Relaxed structures from a DFT study of SiH4 adsorbed on hydroxylated tetragonal SrTiO3(001), SrO-ended, with 3.3 OH that bridge two Sr and 3.3 lattice OH per nm²

They can include metastable forms and reference structures, such as a clean host or a free molecule. Learned potentials proposed many of the starting structures, and made any amorphous part.

A slab (H20O64SiSr24Ti16), relaxed in r2SCAN+rVV10 with the first 52 atoms held:
125
Lattice="11.0046 0 0 0 11.0046 0 0 0 30" pbc="T T F"
H 7.202 3.811 5.001
H 1.052 4.454 5.002
H 1.699 9.312 5
H 6.559 9.95 5.001
O 7.132 3.881 5.954
O 1.125 4.382 5.954
O 1.627 9.383 5.953
O 6.628 9.88 5.954
H 8.071 2.937 6.75
H 2.567 8.441 6.75
H 5.689 10.823 6.749
H 0.185 5.322 6.752
O 5.189 0.32 7.47
O 8.568 2.433 7.471
O 10.689 5.822 7.472
O 3.065 7.939 7.47
Sr 2.659 0.046 7.571
O 10.838 0.168 7.592
O 2.918 2.586 7.591
Sr 0.096 2.71 7.569
Sr 5.461 2.849 7.569
Sr 2.797 5.41 7.571
Sr 8.16 5.549 7.572
O 5.336 5.67 7.591
O 8.421 8.091 7.593
Sr 5.598 8.211 7.57
Sr 10.963 8.352 7.569
Sr 8.299 10.91 7.571
O 6.912 4.096 9.231
O 1.341 4.164 9.23
O 1.41 9.598 9.231
O 6.843 9.667 9.232
Ti 10.989 0.018 9.427
O 6.875 1.38 9.446
Ti 2.769 2.735 9.428
O 9.629 4.127 9.438
Ti 5.487 5.519 9.428
O 1.373 6.882 9.445
Ti 8.273 8.237 9.431
O 4.128 9.629 9.438
Ti 5.491 0.014 9.511
O 1.373 1.379 9.488
Ti 8.268 2.739 9.513
O 4.128 4.127 9.488
Ti 10.993 5.516 9.513
O 6.875 6.882 9.488
Ti 2.765 8.243 9.513
O 9.63 9.63 9.49
O 4.135 1.363 9.721
O 9.615 1.387 9.721
O 4.112 6.889 9.72
O 9.636 6.866 9.723
Sr 2.704 0.032 11.433
Sr 0.05 2.723 11.435
Sr 5.472 2.799 11.431
O 2.599 2.905 11.419
O 8.092 2.889 11.427
O 0.13 5.371 11.417
O 5.676 5.355 11.426
Sr 2.779 5.453 11.436
Sr 8.215 5.511 11.449
Sr 5.521 8.206 11.433
Sr 10.998 8.293 11.448
O 2.619 8.421 11.427
O 0.149 10.834 11.427
O 5.653 10.853 11.439
Sr 8.301 10.986 11.436
O 8.082 8.427 11.476
O 9.613 1.379 13.145
O 4.125 6.896 13.145
O 4.144 1.361 13.178
O 9.611 6.898 13.174
O 1.386 1.379 13.327
O 4.127 4.118 13.327
Ti 5.511 10.992 13.345
Ti 0.012 0.01 13.431
O 6.874 1.385 13.448
Ti 2.779 2.725 13.411
Ti 8.28 2.752 13.363
O 9.635 4.128 13.36
Ti 5.494 5.493 13.431
Ti 10.994 5.509 13.365
O 1.377 6.876 13.354
O 6.875 6.891 13.414
Ti 2.747 8.223 13.363
Ti 8.27 8.238 13.369
O 9.62 9.633 13.415
O 4.122 9.636 13.451
O 6.924 4.105 13.633
O 1.338 4.168 13.601
O 1.403 9.587 13.633
O 6.84 9.672 13.636
Sr 2.669 0.062 15.285
O 10.911 0.216 15.251
O 2.893 2.613 15.26
Sr 0.131 2.722 15.308
Sr 5.441 2.835 15.284
Sr 2.781 5.373 15.31
O 5.287 5.598 15.251
O 10.716 5.796 15.328
Sr 5.533 8.123 15.258
Sr 8.386 10.976 15.258
O 8.621 2.491 15.381
O 3.013 7.888 15.381
O 8.319 8.188 15.357
O 5.219 0.287 15.455
Sr 8.121 5.556 15.45
Sr 10.953 8.388 15.45
H 8.074 2.917 16.125
H 0.187 5.318 16.093
H 2.586 8.434 16.125
H 5.744 10.765 16.084
O 7.072 3.74 16.905
O 1.091 4.412 16.917
O 1.763 9.436 16.905
O 6.87 9.639 16.908
H 7.071 7.178 17.086
Si 8.225 8.284 17.148
H 9.331 9.437 17.085
H 9.331 7.175 17.287
H 6.667 9.841 17.827
H 7.122 3.809 17.86
H 0.959 4.535 17.858
H 1.698 9.388 17.86
H 8.051 8.458 18.651
